Computed properties of MgSbO3 (R-3)

This crystal was built from MgBiO3 (R-3; itself a constructed crystal) by replacing Bi by Sb.

How was it computed?
The geometry is from r2SCAN (our DFT code, 500 eV cutoff) under symmetry constraints. Single-point runs followed with the hybrid HSE06 (VASP). Values from PBEsol (our DFT code) follow a separate relaxation.

Computing times, on virtual CPUs of a shared AMD EPYC server
Method | k-points | One run
r2SCAN (our DFT code) | 5×5×5 | 23 s on 1 CPU
PBEsol (our DFT code) | 5×5×5 | 15 s on 1 CPU
TASK (VASP) | 5×5×5 | not given
HISS+SOC (our DFT code) | 3×3×3 | 2.5 min on 2 CPUs
HSE06 (VASP) | 3×3×3 | not given
One run is the wall time to compute the 10-atom cell from scratch, at fixed geometry with those k-points, plus any analysis of its bands, orbitals and charges, which differs between methods.

Spin-orbit coupling is left out of the properties listed below, though the crystal holds Sb.

Where are the atoms?
The crystal is trigonal (R-3). Its primitive cell in extended XYZ format, in Å:
10
Lattice="4.7671 2.7306 1.5765 4.7671 -2.7306 1.5765 4.7671 0 -3.153" pbc="T T T"
O 6.016 -1.168 1.617
O 8.285 1.168 -1.617
O 6.016 1.985 0.203
O 8.285 -1.985 -0.203
O 6.016 -0.816 -1.82
O 8.285 0.816 1.82
Mg 11.384 0 0
Mg 2.917 0 0
Sb 0 0 0
Sb 7.151 0 0

What does the calculation predict?
Property | r2SCAN | HSE06 | PBEsol
Band gap (eV) | 2.32 | 2.97 | 1.78
Formation energy (eV/atom) | −1.951 | n/a | −1.859
Volume per atom (Å³) | 12.31 | n/a | 12.38
Mean static permittivity | 35.6 | n/a | 27.9
Bulk modulus (GPa) | n/a | n/a | 147

In r2SCAN the gap is indirect; the valence edge is mainly O p and Sb s. In VASP, PBEsol gives a mean static permittivity of 25.5 (while in our DFT code it gives 27.9). r2SCAN+D4 in our DFT code has no result, as its dispersion term jumps near this geometry.

What is known of its stability?
At 0 K, r2SCAN finds no imaginary vibration at the zone centre, though the machine-learned potential SevenNet-0 finds it unstable, with imaginary vibration in a supercell of 80 atoms (down to 44i cm⁻¹).